Relaxed structures: Pt(111) on MgO(001) (rock salt structure)

The metal film is strained to fit the substrate, and the learned potential PET-MAD placed it. DFT then relaxed the substrate's upper half and the film's two nearest planes, with the rest of the film rigid.

The substrate's slab alone (44 Mg and 44 O atoms), relaxed in r2SCAN+rVV10:
88
Lattice="2.9665 8.8994 0 -8.8994 5.9329 0 0 0 26.8558" pbc="T T F"
Mg 0 0 5.54
O -1.483 1.483 5.5
Mg -2.966 2.966 5.54
Mg 0 2.966 5.54
O -4.45 4.45 5.5
O -1.483 4.45 5.5
O 1.483 4.45 5.5
Mg -5.933 5.933 5.54
Mg -2.966 5.933 5.54
Mg 0 5.933 5.54
O -7.416 7.416 5.5
O -4.45 7.416 5.5
O -1.483 7.416 5.5
O 1.483 7.416 5.5
Mg -5.933 8.899 5.54
Mg -2.966 8.899 5.54
Mg 0 8.899 5.54
O -4.45 10.383 5.5
O -1.483 10.383 5.5
Mg -5.933 11.866 5.54
Mg -2.966 11.866 5.54
O -4.45 13.349 5.5
O 0 0 7.622
Mg -1.483 1.483 7.622
O -2.966 2.966 7.622
O 0 2.966 7.622
Mg -4.45 4.45 7.622
Mg -1.483 4.45 7.622
Mg 1.483 4.45 7.622
O -5.933 5.933 7.622
O -2.966 5.933 7.622
O 0 5.933 7.622
Mg -7.416 7.416 7.622
Mg -4.45 7.416 7.622
Mg -1.483 7.416 7.622
Mg 1.483 7.416 7.622
O -5.933 8.899 7.622
O -2.967 8.899 7.622
O 0 8.899 7.622
Mg -4.45 10.383 7.622
Mg -1.483 10.383 7.622
O -5.933 11.866 7.622
O -2.966 11.866 7.622
Mg -4.45 13.349 7.622
Mg 0 0 9.72
O -1.483 1.483 9.72
Mg -2.966 2.966 9.72
Mg 0 2.966 9.72
O -4.45 4.45 9.72
O -1.483 4.45 9.72
O 1.483 4.45 9.72
Mg -5.933 5.933 9.72
Mg -2.966 5.933 9.72
Mg 0 5.933 9.72
O -7.416 7.416 9.72
O -4.45 7.416 9.72
O -1.483 7.416 9.72
O 1.483 7.416 9.72
Mg -5.933 8.899 9.72
Mg -2.967 8.899 9.72
Mg 0 8.899 9.72
O -4.45 10.383 9.72
O -1.483 10.383 9.72
Mg -5.933 11.866 9.72
Mg -2.966 11.866 9.72
O -4.45 13.349 9.72
O 0 0 11.841
Mg -1.483 1.483 11.801
O -2.967 2.966 11.841
O 0 2.966 11.841
Mg -4.45 4.45 11.801
Mg -1.483 4.45 11.801
Mg 1.483 4.45 11.801
O -5.933 5.933 11.841
O -2.967 5.933 11.841
O 0 5.933 11.841
Mg -7.416 7.416 11.801
Mg -4.45 7.416 11.801
Mg -1.483 7.416 11.801
Mg 1.483 7.416 11.801
O -5.933 8.899 11.841
O -2.967 8.899 11.841
O 0 8.899 11.841
Mg -4.45 10.383 11.801
Mg -1.483 10.383 11.801
O -5.933 11.866 11.841
O -2.967 11.866 11.841
Mg -4.45 13.349 11.801

The strained film alone (56 Pt atoms), relaxed in r2SCAN+rVV10:
56
Lattice="2.9665 8.8994 0 -8.8994 5.9329 0 0 0 26.8558" pbc="T T F"
Pt 0.278 1.581 14.274
Pt -2.477 2.641 14.274
Pt -5.231 3.7 14.274
Pt -0.358 4.336 14.274
Pt -3.112 5.395 14.274
Pt 1.761 6.031 14.274
Pt -5.867 6.455 14.274
Pt -0.993 7.09 14.274
Pt -3.748 8.15 14.274
Pt 1.125 8.786 14.274
Pt -6.503 9.209 14.274
Pt -1.629 9.845 14.274
Pt -4.384 10.905 14.274
Pt -5.019 13.659 14.274
Pt -1.367 1.501 16.48
Pt 0.752 3.196 16.48
Pt -2.002 4.256 16.48
Pt -4.757 5.315 16.48
Pt 0.117 5.951 16.48
Pt -7.511 6.374 16.48
Pt -2.638 7.01 16.48
Pt 2.236 7.646 16.48
Pt -5.393 8.07 16.48
Pt -0.519 8.705 16.48
Pt -3.274 9.765 16.48
Pt -6.028 10.824 16.48
Pt -1.155 11.46 16.48
Pt -3.909 12.519 16.48
Pt -0.246 0.331 18.647
Pt -0.882 3.086 18.647
Pt -3.637 4.145 18.647
Pt 1.237 4.781 18.647
Pt -6.391 5.205 18.647
Pt -1.518 5.84 18.647
Pt -4.272 6.9 18.647
Pt 0.601 7.536 18.647
Pt -7.027 7.959 18.647
Pt -2.153 8.595 18.647
Pt -4.908 9.655 18.647
Pt -0.034 10.29 18.647
Pt -2.789 11.35 18.647
Pt -5.544 12.409 18.647
Pt 0.248 1.815 20.914
Pt -2.506 2.874 20.914
Pt -5.261 3.933 20.914
Pt -0.388 4.569 20.914
Pt -3.142 5.629 20.914
Pt 1.731 6.264 20.914
Pt -5.897 6.688 20.914
Pt -1.023 7.324 20.914
Pt -3.778 8.383 20.914
Pt 1.096 9.019 20.914
Pt -6.532 9.443 20.914
Pt -1.659 10.078 20.914
Pt -4.413 11.138 20.914
Pt -5.049 13.892 20.914
